Relaxed structures: Pm-3m SrMg(110) on Cc Cu2GeS3(010)

3 cells of SrMg(110) on 2 of Cu2GeS3(010), with [1-11] along [101]; the film is strained by +2.8% and +2.0% in the plane and −1.1% along its normal. The learned potential PET-MAD placed the film on the substrate, for up to three pairs of terminations. DFT then relaxed up to 6 Å on each side of the interface, with the rest of the substrate held and the rest of the film rigid, and the same atoms of each slab alone.

The interface (32 Cu, 16 Ge, 12 Mg, 48 S and 12 Sr atoms), relaxed in r2SCAN+rVV10:
120
Lattice="-4.3048 6.0674 0 -8.4963 -6.0674 0 0 0 44.8" pbc="T T F"
S -10.55 -0.777 6.549
S -4.15 -0.777 6.549
S -8.415 -3.732 6.642
S -6.32 2.336 6.642
Ge -10.279 -2.809 7.23
Ge -8.184 3.259 7.23
Cu -12.375 0.239 7.336
Cu -5.974 0.239 7.336
Cu -9.631 -0.06 8.54
Cu -3.231 -0.06 8.54
Cu -7.413 -3.082 8.62
S -9.548 2.242 8.597
S -3.148 2.242 8.597
Cu -5.318 2.985 8.62
S -7.436 -0.78 8.69
S -5.34 5.287 8.69
S -8.486 -3.848 10.516
Cu -10.644 -3.025 10.5
Cu -4.243 -3.025 10.5
S -10.6 -0.742 10.499
S -4.199 -0.742 10.499
Ge -6.319 -0.128 10.469
S -6.39 2.219 10.516
Ge -4.224 5.94 10.469
Ge -7.357 -3.15 12.421
S -7.449 -0.81 12.366
Cu -9.601 -0.001 12.395
Cu -3.2 -0.001 12.395
S -9.55 2.277 12.388
S -3.15 2.277 12.388
Ge -5.261 2.917 12.421
S -5.353 5.258 12.366
S -8.473 -3.805 14.207
Cu -12.768 -0.002 14.215
Cu -6.367 -0.002 14.215
S -6.377 2.263 14.207
Cu -10.616 -3.036 14.261
S -10.626 -0.771 14.269
S -4.225 -0.771 14.269
Cu -8.52 3.032 14.261
Cu -7.448 -3.034 16.081
S -7.398 -0.757 16.088
Ge -9.51 -0.117 16.055
Ge -3.109 -0.117 16.055
S -9.601 2.224 16.11
S -3.2 2.224 16.11
Cu -5.352 3.033 16.081
S -5.302 5.311 16.088
S -8.446 -3.791 17.973
Ge -10.557 -3.15 18.006
S -10.649 -0.81 17.951
S -4.248 -0.81 17.951
Cu -6.4 -0.001 17.98
Cu 0 -0.001 17.98
S -6.35 2.277 17.973
Ge -8.462 2.917 18.006
Cu -7.415 -3.036 19.846
Cu -9.568 -0.002 19.8
Cu -3.167 -0.002 19.8
S -9.578 2.263 19.792
S -3.177 2.263 19.792
Cu -5.32 3.032 19.846
S -7.425 -0.771 19.854
S -5.329 5.297 19.854
Ge -12.71 -0.117 21.64
Ge -6.309 -0.117 21.64
S -8.496 -3.843 21.695
Cu -4.248 -3.034 21.666
S -10.598 -0.757 21.673
S -4.197 -0.757 21.673
S -6.401 2.224 21.695
Cu -2.152 3.033 21.666
Ge -7.29 -3.15 23.525
Cu -9.552 -0.005 23.548
Cu -3.158 0.015 23.545
S -7.429 -0.807 23.559
S -9.493 2.253 23.561
S -3.16 2.272 23.556
S -5.346 5.271 23.559
Ge -5.293 2.898 23.658
S -8.472 -3.803 25.295
S -10.575 -0.772 25.408
S -4.198 -0.819 25.369
Cu -12.732 -0.06 25.441
Cu -2.154 3.034 25.444
Cu -6.355 -0.094 25.515
S -6.394 2.216 25.562
Cu -8.606 2.978 25.565
Cu -6.785 -2.534 26.263
Cu -4.859 3.213 26.96
S -1.072 -0.708 27.347
S -2.957 2.116 27.343
Ge -3.416 -0.262 27.39
S -7.456 -0.779 27.495
Ge -9.87 -0.268 27.473
S -9.718 2.19 27.471
Sr -8.454 -4.085 28.322
Sr -7.276 1.812 28.893
Mg -5.515 -1.54 29.314
Mg -5.199 4.768 29.859
Mg -10.491 -0.985 29.999
Sr -3.49 1.5 30.037
Mg -9.261 -4.95 32.067
Mg -9.888 1.264 32.147
Mg -5.962 1.334 32.343
Sr -7.736 -1.722 32.352
Sr -3.482 -1.686 32.447
Sr -3.458 4.158 32.746
Sr -7.715 -4.8 35.365
Mg -9.866 -1.765 35.441
Mg -5.599 -1.765 35.441
Sr -7.753 1.268 35.365
Sr -3.486 1.268 35.365
Mg -5.636 4.302 35.441
Mg -9.888 1.261 38.158
Mg -5.62 1.261 38.158
Mg -1.353 1.261 38.158
Sr -7.735 -1.773 38.308
Sr -3.468 -1.773 38.308
Sr -3.506 4.294 38.308

The strained slab of Pm-3m SrMg(110) alone (12 Mg and 12 Sr atoms), relaxed in r2SCAN+rVV10:
24
Lattice="-4.3048 6.0674 0 -8.4963 -6.0674 0 0 0 22.4" pbc="T T F"
Sr -7.699 -4.862 6.807
Sr -7.733 1.204 6.805
Sr -3.466 1.218 6.798
Mg -9.844 -1.816 6.996
Mg -5.574 -1.822 6.981
Mg -5.634 4.251 6.988
Mg -9.859 1.196 9.661
Mg -5.596 1.214 9.657
Mg -1.341 1.214 9.655
Sr -7.706 -1.829 9.789
Sr -3.448 -1.823 9.793
Sr -3.489 4.249 9.787
Sr -7.695 -4.858 12.658
Mg -9.846 -1.824 12.734
Mg -5.579 -1.824 12.734
Sr -7.733 1.209 12.658
Sr -3.466 1.209 12.658
Mg -5.617 4.244 12.734
Mg -9.868 1.203 15.451
Mg -5.601 1.203 15.451
Mg -1.334 1.203 15.451
Sr -7.715 -1.831 15.602
Sr -3.448 -1.831 15.602
Sr -3.486 4.236 15.602
